Relaxed structures from a DFT study of RuBr3 (P63/mcm)

They can include metastable forms and reference structures, such as a clean host or a free molecule. Learned potentials proposed many of the starting structures, and made any amorphous part.

A crystal (RuBr3), relaxed in rev-vdW-DF2:
{"group": "P6_3/mcm", "cell": {"a": 6.476, "c": 5.834}, "sites": [["Br", "6g", 0, 0.3145, 0.25], ["Ru", "2b", 0, 0, 0]]}

A crystal (RuBr3), relaxed in rev-vdW-DF2:
{"group": "Cmcm", "cell": {"a": 11.251, "b": 6.489, "c": 5.822}, "sites": [["Br", "4c", 0, 0.1858, 0.25], ["Br", "8g", 0.157, 0.3429, 0.75], ["Ru", "4b", 0, 0.5, 0]]}
